Relaxed structures: BiAs3

One point defect at a time was put into BiAs3: As vacancy; Bi vacancy. The perfect cell has 32 atoms. Its lattice was held, and the atoms relaxed.

BiAs3 (R-3m), relaxed in PBEsol (our DFT code):
{"group": "R-3m", "cell": {"a": 7.999, "c": 10.973}, "sites": [["As", "18h", 0.021, 0.5105, 0.2242], ["Bi", "6c", 0, 0, 0.2367]]}

BiAs3 (R-3m), relaxed in r2SCAN (our DFT code) (doubtful: it relaxed to a cell whose proportions differ from the given one's by over 8%):
{"group": "R-3m", "cell": {"a": 7.897, "c": 12.111}, "sites": [["As", "18h", 0.0178, 0.5089, 0.2176], ["Bi", "6c", 0, 0, 0.2394]]}

BiAs3 (R-3m), relaxed in LDA (CP2K):
{"group": "R-3m", "cell": {"a": 7.935, "c": 10.888}, "sites": [["As", "18h", 0.019, 0.5095, 0.2248], ["Bi", "6c", 0, 0, 0.2367]]}

A neutral As vacancy in BiAs3 (R-3m), 32-atom cell, relaxed in PBEsol (our DFT code):
31
Lattice="0 -9.237 -3.6576 -7.9995 -4.6185 3.6576 -7.9995 4.6185 -3.6576" pbc="T T T"
As -5.831 -5.871 -6.13
As -10.168 -5.843 -6.117
As -8.023 -2.129 -6.117
Bi -7.987 -4.626 -4.772
Bi -11.953 -6.89 -2.662
Bi -8.009 -0.059 -2.662
As -7.939 -6.885 -2.635
As -6.006 -3.538 -2.635
As -9.791 -3.584 -2.503
As -14.092 -3.539 -2.466
As -11.981 0.118 -2.466
As -10.135 -10.517 -2.383
As -5.814 -10.497 -2.429
As -1.816 -3.572 -2.429
As -3.959 0.18 -2.383
Bi -5.16 -6.258 -2.105
As -9.712 -5.758 -1.288
As -7.869 -2.565 -1.288
As -3.997 -9.336 -1.199
As -14.089 -5.716 -1.222
As -1.913 -5.726 -1.199
As -10.094 1.203 -1.222
As -12.011 -9.445 -1.126
Bi -7.965 -9.242 -1.106
Bi -11.919 -2.355 -1.054
Bi -3.978 -2.337 -1.106
As -5.825 1.269 -1.126
Bi -7.993 -4.622 1.026
As -7.952 -7.081 2.467
As -10.038 -3.441 2.54
As -5.843 -3.428 2.467

A neutral As vacancy in BiAs3 (R-3m), 32-atom cell, relaxed in r2SCAN (our DFT code) (doubtful: it relaxed to a cell whose proportions differ from the given one's by over 8%):
31
Lattice="0 -9.1189 -4.0371 -7.8972 -4.5594 4.0371 -7.8972 4.5594 -4.0371" pbc="T T T"
As -10.033 -5.781 -6.656
As -7.907 -2.099 -6.656
As -5.757 -5.795 -6.629
Bi -7.896 -4.56 -5.245
Bi -11.783 -6.812 -2.999
Bi -7.889 -0.068 -2.999
As -7.886 -6.87 -2.894
As -5.89 -3.414 -2.894
As -9.692 -3.523 -2.737
As -13.876 -3.439 -2.655
As -11.857 0.058 -2.655
As -5.757 -10.371 -2.553
As -1.794 -3.507 -2.553
As -9.983 -10.366 -2.522
Bi -5.175 -6.131 -2.458
As -3.911 0.15 -2.522
As -9.619 -5.693 -1.556
As -7.776 -2.501 -1.556
As -13.845 -5.624 -1.477
As -9.949 1.124 -1.477
As -11.846 -9.291 -1.288
As -3.938 -9.27 -1.315
As -1.838 -5.633 -1.315
As -5.774 1.226 -1.288
Bi -7.864 -9.103 -1.19
Bi -11.75 -2.335 -1.158
Bi -3.946 -2.317 -1.19
Bi -7.895 -4.561 1.126
As -7.833 -6.924 2.651
As -9.89 -3.409 2.729
As -5.817 -3.433 2.651

A neutral As vacancy in BiAs3 (R-3m), 32-atom cell, relaxed in LDA (CP2K):
31
Lattice="0 -9.1622 -3.6295 -7.9347 -4.5811 3.6295 -7.9347 4.5811 -3.6295" pbc="T T T"
As -10.072 -5.788 -6.078
As -5.791 -5.819 -6.086
As -7.958 -2.127 -6.078
Bi -7.922 -4.588 -4.741
Bi -11.859 -6.84 -2.643
As -7.881 -6.839 -2.616
As -5.953 -3.499 -2.616
Bi -7.94 -0.053 -2.643
As -13.96 -3.513 -2.456
As -9.727 -3.546 -2.494
As -11.872 0.103 -2.456
As -10.041 -10.426 -2.376
As -5.771 -10.407 -2.422
As -1.807 -3.542 -2.422
As -3.926 0.165 -2.376
Bi -5.156 -6.185 -2.015
As -9.659 -5.714 -1.27
As -7.816 -2.521 -1.27
As -3.962 -9.247 -1.185
As -13.961 -5.684 -1.204
As -1.907 -5.689 -1.185
As -9.992 1.189 -1.204
As -11.909 -9.355 -1.111
Bi -7.899 -9.174 -1.103
Bi -11.824 -2.335 -1.052
Bi -3.939 -2.316 -1.103
As -5.787 1.248 -1.111
Bi -7.92 -4.589 1.012
As -7.88 -7.013 2.446
As -5.801 -3.413 2.446
As -9.946 -3.42 2.523

A neutral Bi vacancy in BiAs3 (R-3m), 32-atom cell, relaxed in PBEsol (our DFT code):
{"group": "R3m", "cell": {"a": 15.999, "c": 10.973}, "sites": [["As", "9b", 0.0787, 0.1574, 0.4392], ["As", "9b", 0.089, 0.178, 0.8915], ["As", "9b", 0.1531, 0.0766, 0.5546], ["As", "9b", 0.169, 0.0845, 0.1128], ["As", "18c", 0.0099, 0.2538, 0.7762], ["As", "18c", 0.0929, 0.4121, 0.8869], ["Bi", "3a", 0, 0, 0.7639], ["Bi", "9b", 0.0002, 0.5001, 0.7653], ["Bi", "9b", 0.1686, 0.3372, 0.5773]]}

A neutral Bi vacancy in BiAs3 (R-3m), 32-atom cell, relaxed in r2SCAN (our DFT code) (doubtful: it relaxed to a cell whose proportions differ from the given one's by over 8%):
{"group": "R3m", "cell": {"a": 15.794, "c": 12.111}, "sites": [["As", "9b", 0.0796, 0.1592, 0.4515], ["As", "9b", 0.0879, 0.1758, 0.8851], ["As", "9b", 0.1568, 0.0784, 0.5519], ["As", "9b", 0.1704, 0.0852, 0.1117], ["As", "18c", 0.0063, 0.252, 0.7847], ["As", "18c", 0.0926, 0.4145, 0.8776], ["Bi", "3a", 0, 0, 0.7624], ["Bi", "9b", 0.1671, 0.3341, 0.0938], ["Bi", "9b", 0.1689, 0.3378, 0.5821]]}

A neutral Bi vacancy in BiAs3 (R-3m), 32-atom cell, relaxed in LDA (CP2K):
{"group": "R3m", "cell": {"a": 15.869, "c": 10.888}, "sites": [["As", "9b", 0.0792, 0.1585, 0.4373], ["As", "9b", 0.0883, 0.1766, 0.8922], ["As", "9b", 0.1542, 0.0771, 0.5543], ["As", "9b", 0.167, 0.0835, 0.1126], ["As", "18c", 0.0093, 0.2537, 0.7761], ["As", "18c", 0.0928, 0.4131, 0.888], ["Bi", "3a", 0, 0, 0.7634], ["Bi", "9b", 0.0006, 0.5003, 0.7654], ["Bi", "9b", 0.1685, 0.3371, 0.5769]]}
